Relaxed structures: F-43m TbNiSb(100) on Pm-3m BaSnO3(100)

4 cells of TbNiSb(100) on 5 of BaSnO3(100), with [01-1] along [012]; the film is strained by +3.2% and +3.2% in the plane and −1.2% along its normal. The learned potential PET-MAD placed the film on the substrate, for up to three pairs of terminations. DFT then relaxed up to 6 Å on each side of the interface, with the rest of the substrate held and the rest of the film rigid, and the same atoms of each slab alone.

The interface (25 Ba, 28 Ni, 75 O, 28 Sb, 25 Sn and 28 Tb atoms), relaxed in r2SCAN+rVV10:
209
Lattice="4.1233 8.2465 0 -8.2465 4.1233 0 0 0 56" pbc="T T F"
O -2.065 2.06 7.202
O -6.188 6.183 7.202
O -2.065 6.183 7.202
O 2.059 6.183 7.202
O -2.065 10.307 7.202
Ba -8.245 4.122 7.326
Ba -4.122 4.122 7.326
Ba 0.001 4.122 7.326
Ba -4.122 8.245 7.326
Ba 0.001 8.245 7.326
Sn -2.063 2.059 9.241
Sn -6.186 6.183 9.241
Sn -2.063 6.183 9.241
Sn 2.061 6.183 9.241
Sn -2.063 10.306 9.241
O 0 2.06 9.262
O -6.184 4.122 9.263
O -2.061 4.122 9.263
O -4.123 6.183 9.262
O 0 6.183 9.262
O -6.184 8.245 9.263
O -2.061 8.245 9.263
O 2.062 8.245 9.263
O -4.123 10.307 9.262
O 0 10.307 9.262
O -2.063 2.062 11.312
Ba -4.126 4.12 11.341
Ba -0.003 4.12 11.341
O -6.186 6.185 11.312
O -2.063 6.185 11.312
O 2.061 6.185 11.312
Ba -4.126 8.244 11.341
Ba -0.002 8.244 11.341
Ba 4.121 8.244 11.341
O -2.063 10.309 11.312
O -4.123 2.062 13.375
Sn -2.062 2.062 13.375
O 0 2.062 13.375
O -6.185 4.123 13.375
O -2.062 4.123 13.375
O 2.062 4.123 13.375
Sn -6.185 6.185 13.375
O -4.123 6.185 13.375
Sn -2.062 6.185 13.375
O 0 6.185 13.375
Sn 2.062 6.185 13.375
O -2.062 8.247 13.375
O 2.062 8.246 13.375
O -4.123 10.308 13.375
Sn -2.062 10.308 13.375
Ba 0 0 15.437
O -2.062 2.062 15.437
Ba -4.123 4.123 15.437
Ba 0 4.123 15.437
O -6.185 6.185 15.437
O -2.062 6.185 15.437
O 2.062 6.185 15.437
Ba -4.123 8.246 15.437
Ba 0 8.246 15.437
O -2.062 10.308 15.437
O -4.123 2.062 17.498
Sn -2.062 2.062 17.498
O 0 2.062 17.498
O -6.185 4.123 17.498
O -2.062 4.123 17.498
O 2.062 4.123 17.498
Sn -6.185 6.185 17.498
O -4.123 6.185 17.498
Sn -2.062 6.185 17.498
O 0 6.185 17.498
Sn 2.062 6.185 17.498
O -2.062 8.247 17.498
O 2.062 8.246 17.498
O -4.123 10.308 17.498
Sn -2.062 10.308 17.498
Ba 0 0 19.56
O -2.062 2.062 19.56
Ba -4.123 4.123 19.56
Ba 0 4.123 19.56
O -6.185 6.185 19.56
O -2.062 6.185 19.56
O 2.062 6.185 19.56
Ba -4.123 8.246 19.56
Ba 0 8.246 19.56
O -2.062 10.308 19.56
Sn -2.062 2.063 21.631
O -6.185 4.124 21.607
O -2.051 4.109 21.618
O 2.028 4.124 21.645
Sn -6.176 6.189 21.617
O -4.118 6.21 21.569
Sn -2.063 6.182 21.638
Sn 2.063 6.19 21.638
O -2.028 8.248 21.645
O 2.051 8.263 21.618
O -4.128 10.285 21.569
Sn -2.071 10.306 21.617
O 0.006 2.047 21.668
O -4.129 2.079 21.668
O 0 6.186 21.658
Ba -4.13 4.139 23.599
Ba -4.123 8.248 23.629
Ba -4.117 12.358 23.599
O -2.062 2.063 23.747
Ba 0.012 4.15 23.666
O -2.146 6.113 23.724
O -6.012 6.171 23.673
O 2.147 6.26 23.724
Ba -0.011 8.224 23.666
O -2.234 10.327 23.673
O -6.184 4.126 25.416
O -0.075 1.985 25.487
O -4.049 2.144 25.489
O -6.16 8.106 25.503
O -2.087 8.393 25.501
O 0.001 6.189 25.634
Sn -6.355 6.102 25.72
Sn -1.892 10.396 25.72
Sn -2.061 2.065 25.823
Sn 1.98 5.94 25.937
Sn -1.978 6.436 25.936
O -1.844 3.729 26.894
O 1.845 8.649 26.896
O -4.819 6.038 26.998
O -3.426 10.464 26.999
Ni -3.392 4.786 27.13
Ni 3.394 7.593 27.13
Tb -1.011 4.083 28.918
Tb 1.011 8.306 28.919
Sb 0.094 1.033 29.084
Sb -4.215 3.109 29.086
Tb -5.157 6.269 29.099
Tb -3.087 10.245 29.101
Sb 1.986 5.163 29.156
Sb -1.986 7.226 29.156
Ni -2.061 2.072 30.545
Ni -6.184 4.135 30.653
Ni 0 6.196 30.674
Ni -4.123 8.258 30.748
Tb -0.021 1.037 32.204
Tb -4.101 3.109 32.204
Sb -1.02 4.139 32.165
Tb 2.063 5.174 32.236
Sb -5.161 6.196 32.239
Tb -2.061 7.219 32.236
Sb 1.021 8.254 32.165
Sb -3.084 10.32 32.24
Ni 1.032 3.104 33.77
Ni -3.091 5.166 33.77
Ni 3.094 7.227 33.77
Ni -1.03 9.289 33.77
Sb 0.001 1.042 35.33
Sb -4.122 3.104 35.33
Tb -1.03 4.135 35.33
Sb 2.063 5.166 35.33
Tb -5.153 6.197 35.33
Sb -2.061 7.227 35.33
Tb 1.032 8.258 35.33
Tb -3.092 10.32 35.33
Ni -2.061 2.073 36.89
Ni -6.184 4.135 36.89
Ni 0.001 6.197 36.89
Ni -4.122 8.258 36.89
Tb 0.001 1.042 38.449
Tb -4.122 3.104 38.449
Sb -1.03 4.135 38.449
Tb 2.063 5.166 38.449
Sb -5.153 6.197 38.449
Tb -2.061 7.227 38.449
Sb 1.032 8.258 38.449
Sb -3.092 10.32 38.449
Ni 1.032 3.104 40.009
Ni -3.091 5.166 40.009
Ni 3.094 7.227 40.009
Ni -1.03 9.289 40.009
Sb 0.001 1.042 41.569
Sb -4.122 3.104 41.569
Tb -1.03 4.135 41.569
Sb 2.063 5.166 41.569
Tb -5.153 6.197 41.569
Sb -2.061 7.227 41.569
Tb 1.032 8.258 41.569
Tb -3.092 10.32 41.569
Ni -2.061 2.073 43.129
Ni -6.184 4.135 43.129
Ni 0.001 6.197 43.129
Ni -4.122 8.258 43.129
Tb 0.011 1.04 44.679
Tb -4.127 3.111 44.679
Sb -1.03 4.125 44.672
Tb 2.058 5.172 44.679
Sb -5.145 6.207 44.671
Tb -2.05 7.225 44.679
Sb 1.04 8.269 44.671
Sb -3.092 10.31 44.672
Ni 1.034 3.107 46.215
Ni -3.089 5.169 46.216
Ni 3.096 7.231 46.216
Ni -1.027 9.292 46.215
Sb 0.014 1.045 47.825
Sb -4.125 3.114 47.826
Tb -1.068 4.052 47.754
Sb 2.06 5.176 47.826
Tb -5.103 6.291 47.751
Sb -2.047 7.229 47.825
Tb 1.082 8.353 47.751
Tb -3.129 10.237 47.754
Ni -6.182 4.138 48.792
Ni 0.003 6.2 48.792

The strained slab of F-43m TbNiSb(100) alone (28 Ni, 28 Sb and 28 Tb atoms), relaxed in r2SCAN+rVV10:
84
Lattice="4.1233 8.2465 0 -8.2465 4.1233 0 0 0 34.56" pbc="T T F"
Ni -3.092 5.172 6.999
Ni 3.093 7.233 6.999
Sb 0 1.051 7.899
Sb -4.125 3.109 7.899
Sb 2.059 5.17 7.899
Sb -2.061 7.236 7.899
Tb -0.945 4.098 7.963
Tb -5.242 6.247 7.963
Tb 0.943 8.309 7.963
Tb -3.007 10.283 7.963
Ni -2.062 2.079 9.525
Ni -6.184 4.141 9.525
Ni 0.001 6.202 9.525
Ni -4.123 8.264 9.525
Tb -0.005 1.038 11.042
Tb -4.117 3.122 11.042
Sb -1.022 4.138 11.046
Tb 2.068 5.184 11.042
Sb -5.161 6.207 11.047
Tb -2.067 7.223 11.042
Sb 1.024 8.269 11.047
Sb -3.084 10.322 11.046
Ni 1.033 3.11 12.6
Ni -3.09 5.172 12.6
Ni 3.095 7.234 12.6
Ni -1.028 9.295 12.6
Sb 0.002 1.049 14.16
Sb -4.121 3.11 14.16
Tb -1.028 4.141 14.16
Sb 2.064 5.172 14.16
Tb -5.152 6.203 14.16
Sb -2.059 7.234 14.16
Tb 1.033 8.264 14.16
Tb -3.09 10.326 14.16
Ni -2.059 2.08 15.72
Ni -6.183 4.141 15.72
Ni 0.002 6.203 15.72
Ni -4.121 8.265 15.72
Tb 0.002 1.049 17.28
Tb -4.121 3.11 17.28
Sb -1.028 4.141 17.28
Tb 2.064 5.172 17.28
Sb -5.152 6.203 17.28
Tb -2.059 7.234 17.28
Sb 1.033 8.264 17.28
Sb -3.09 10.326 17.28
Ni 1.033 3.11 18.84
Ni -3.09 5.172 18.84
Ni 3.095 7.234 18.84
Ni -1.028 9.295 18.84
Sb 0.002 1.049 20.399
Sb -4.121 3.11 20.399
Tb -1.028 4.141 20.399
Sb 2.064 5.172 20.399
Tb -5.152 6.203 20.399
Sb -2.059 7.234 20.399
Tb 1.033 8.264 20.399
Tb -3.09 10.326 20.399
Ni -2.059 2.08 21.959
Ni -6.183 4.141 21.959
Ni 0.002 6.203 21.959
Ni -4.121 8.265 21.959
Tb 0.013 1.046 23.51
Tb -4.126 3.117 23.51
Sb -1.029 4.132 23.502
Tb 2.059 5.179 23.51
Sb -5.144 6.214 23.501
Tb -2.049 7.231 23.51
Sb 1.041 8.275 23.501
Sb -3.091 10.317 23.502
Ni 1.036 3.114 25.045
Ni -3.087 5.176 25.047
Ni 3.098 7.237 25.047
Ni -1.026 9.299 25.045
Tb -1.066 4.059 26.585
Tb -5.102 6.298 26.581
Tb 1.083 8.359 26.581
Tb -3.128 10.243 26.585
Sb 0.016 1.051 26.655
Sb -4.124 3.121 26.656
Sb 2.061 5.182 26.656
Sb -2.046 7.236 26.655
Ni -6.181 4.145 27.623
Ni 0.004 6.206 27.623
